Relaxed structures from a DFT study of S on Si's site next to Te on Si's site in Si (Fd-3m)

They can include metastable forms, forms that only their symmetry keeps from distorting, and reference structures, such as a clean host or a free molecule. Many lattices were held, and may come from another functional. Learned potentials proposed many of the starting structures, and made any amorphous part.

A supercell with the defect (1 S, 214 Si and 1 Te atoms, charge +2), relaxed in r2SCAN:
216
Lattice="16.3327 0 0 0 0 16.3327 0 -16.3327 0" pbc="T T T"
Si 0.653 -4.748 0.648
Si 3.384 -2.015 0.647
Si 6.128 -15.647 0.686
Si 11.53 -15.64 0.694
Si 3.41 -12.92 0.689
Si 8.833 -12.921 0.684
Si 14.277 -12.89 0.694
Si 0.681 -10.202 0.684
Si 6.122 -10.206 0.68
Si 11.558 -10.195 0.684
Si 3.406 -7.489 0.673
Si 8.843 -7.484 0.681
Si 14.285 -7.492 0.687
Si 6.127 -4.767 0.674
Si 11.558 -4.773 0.69
Si 8.84 -2.044 0.685
Si 0.743 -15.488 0.842
Si 14.13 -2.107 0.842
Si 4.765 -14.289 2.043
Si 2.039 -11.563 2.045
Si 7.478 -11.563 2.046
Si 4.761 -8.847 2.041
Si 10.201 -8.838 2.047
Si 15.652 -8.845 2.044
Si 2.048 -6.106 2.019
Si 7.485 -6.122 2.042
Si 12.927 -6.127 2.044
Si 4.743 -3.409 2.018
Si 10.201 -3.4 2.045
Si 7.482 -0.68 2.044
Si 10.185 -14.276 2.057
Si 15.605 -14.217 2.115
Si 12.914 -11.545 2.058
Si 15.656 -3.406 2.064
Si 2.042 -0.683 2.063
Si 12.857 -0.636 2.115
Si 8.833 -15.651 3.413
Si 3.41 -15.644 3.412
Si 14.277 -15.64 3.442
Si 0.683 -12.894 3.439
Si 6.121 -12.926 3.407
Si 11.56 -12.923 3.411
Si 3.404 -10.207 3.403
Si 8.843 -10.205 3.405
Si 14.287 -10.195 3.414
Si 0.68 -7.474 3.389
Si 6.126 -7.488 3.398
Si 11.563 -7.483 3.408
Si 3.399 -4.762 3.396
Si 8.844 -4.766 3.403
Si 14.282 -4.773 3.414
Si 0.674 -2.036 3.42
Si 6.111 -2.043 3.388
Si 11.532 -2.045 3.44
Si 2.039 -14.288 4.769
Si 7.478 -14.286 4.77
Si 12.914 -14.276 4.787
Si 4.761 -11.567 4.765
Si 10.202 -11.563 4.77
Si 15.644 -11.549 4.784
Si 2.043 -8.842 4.754
Si 7.484 -8.845 4.764
Si 12.925 -8.839 4.771
Si 4.766 -6.127 4.753
Si 10.205 -6.121 4.766
Si 15.655 -6.128 4.765
Si 2.044 -3.405 4.764
Si 7.48 -3.402 4.754
Si 12.926 -3.4 4.77
Si 4.766 -0.683 4.763
Si 10.187 -0.673 4.784
Si 15.647 -0.676 4.78
Si 6.123 -15.654 6.127
Si 11.559 -15.651 6.138
Si 0.682 -15.649 6.131
Si 3.404 -12.931 6.126
Si 8.843 -12.929 6.128
Si 14.288 -12.921 6.139
Si 0.685 -10.205 6.129
Si 6.126 -10.209 6.124
Si 11.566 -10.205 6.129
Si 3.408 -7.49 6.114
Si 8.847 -7.488 6.124
Si 14.291 -7.484 6.128
Si 0.682 -4.768 6.122
Si 6.129 -4.77 6.114
Si 11.568 -4.766 6.127
Si 3.406 -2.044 6.122
Si 8.842 -2.047 6.129
Si 14.287 -2.044 6.132
Si 4.763 -14.291 7.484
Si 10.202 -14.286 7.494
Si 15.652 -14.289 7.489
Si 2.043 -11.578 7.491
Si 7.485 -11.568 7.487
Si 12.925 -11.563 7.494
Si 4.766 -8.85 7.481
Si 15.651 -8.855 7.477
Si 10.208 -8.845 7.487
Si 2.048 -6.133 7.472
Si 7.49 -6.126 7.482
Si 12.93 -6.122 7.487
Si 4.773 -3.408 7.472
Si 10.217 -3.403 7.491
Si 15.653 -3.408 7.481
Si 2.047 -0.681 7.48
Si 7.494 -0.679 7.477
Si 12.928 -0.68 7.489
Si 3.407 -15.659 8.843
Si 8.845 -15.655 8.849
Si 14.286 -15.647 8.843
Si 6.127 -12.936 8.845
Si 3.409 -10.219 8.843
Si 8.848 -10.209 8.846
Si 14.292 -10.206 8.849
Si 0.694 -7.512 8.821
Si 6.131 -7.493 8.841
Si 11.574 -7.488 8.846
Si 3.418 -4.779 8.825
Si 8.857 -4.77 8.843
Si 14.298 -4.767 8.845
Si 0.689 -2.051 8.832
Si 6.151 -2.055 8.821
Si 0.681 -12.945 8.86
Si 11.564 -12.926 8.851
Si 11.583 -2.043 8.86
Si 2.05 -14.314 10.226
Si 7.487 -14.291 10.209
Si 12.929 -14.289 10.206
Si 4.767 -11.579 10.204
Si 10.206 -11.567 10.211
Si 15.656 -11.568 10.205
Si 2.049 -8.86 10.198
Si 7.49 -8.85 10.206
Si 12.93 -8.847 10.21
Si 15.652 -6.17 10.161
Si 4.772 -6.132 10.199
Si 10.218 -6.127 10.205
Si 2.058 -3.416 10.175
Si 7.5 -3.408 10.199
Si 12.954 -3.409 10.228
Si 4.81 -0.679 10.161
Si 10.208 -0.683 10.205
Si 15.657 -0.685 10.183
Si 0.715 -4.842 11.489
Si 3.482 -2.073 11.489
Si 0.654 -15.686 11.586
Si 6.129 -15.659 11.564
Si 11.559 -15.644 11.562
Si 3.4 -12.936 11.571
Si 8.846 -12.93 11.567
Si 14.283 -12.92 11.561
Si 0.683 -10.21 11.565
Si 6.129 -10.219 11.563
Si 11.569 -10.207 11.568
Si 3.418 -7.507 11.554
Si 8.857 -7.49 11.563
Si 14.298 -7.489 11.566
Si 6.146 -4.779 11.554
Si 11.575 -4.762 11.572
Si 8.85 -2.044 11.566
Si 14.324 -2.015 11.588
Si 15.682 -3.509 12.827
Si 2.144 -0.71 12.827
Si 4.745 -14.314 12.922
Si 10.202 -14.288 12.933
Si 15.658 -14.268 12.927
Si 2.045 -11.567 12.926
Si 7.481 -11.578 12.928
Si 12.927 -11.563 12.933
Si 4.773 -8.86 12.923
Si 15.654 -8.852 12.925
Si 10.217 -8.842 12.929
Si 2.057 -6.157 12.915
Si 7.5 -6.133 12.924
Si 12.953 -6.106 12.923
Si 4.797 -3.416 12.914
Si 10.208 -3.405 12.928
Si 7.492 -0.681 12.925
Si 12.908 -0.683 12.929
S 1.157 -2.522 13.814
Si 14.13 -15.488 14.228
Si 3.385 -15.686 14.318
Si 8.841 -15.649 14.29
Si 0.675 -12.911 14.296
Si 6.112 -12.945 14.29
Si 11.532 -12.894 14.289
Si 3.406 -10.211 14.289
Si 8.842 -10.205 14.287
Si 14.287 -10.202 14.29
Si 0.689 -7.5 14.282
Si 6.151 -7.512 14.278
Si 11.582 -7.474 14.291
Si 3.482 -4.842 14.257
Si 8.85 -4.768 14.29
Si 14.323 -4.749 14.318
Si 6.14 -2.051 14.282
Si 11.551 -2.036 14.298
Si 2.045 -14.268 15.647
Si 4.767 -11.568 15.648
Si 15.656 -6.151 15.649
Si 10.207 -6.128 15.649
Si 2.144 -3.508 15.622
Si 12.907 -3.406 15.648
Si 4.789 -0.685 15.647
Si 7.483 -14.289 15.652
Si 12.857 -14.217 15.699
Si 15.647 -11.553 15.657
Si 10.187 -11.549 15.661
Si 2.047 -8.852 15.651
Si 7.494 -8.855 15.653
Si 12.927 -8.844 15.653
Si 4.81 -6.17 15.653
Si 7.491 -3.408 15.651
Si 10.192 -0.676 15.657
Te 15.63 -0.656 15.674
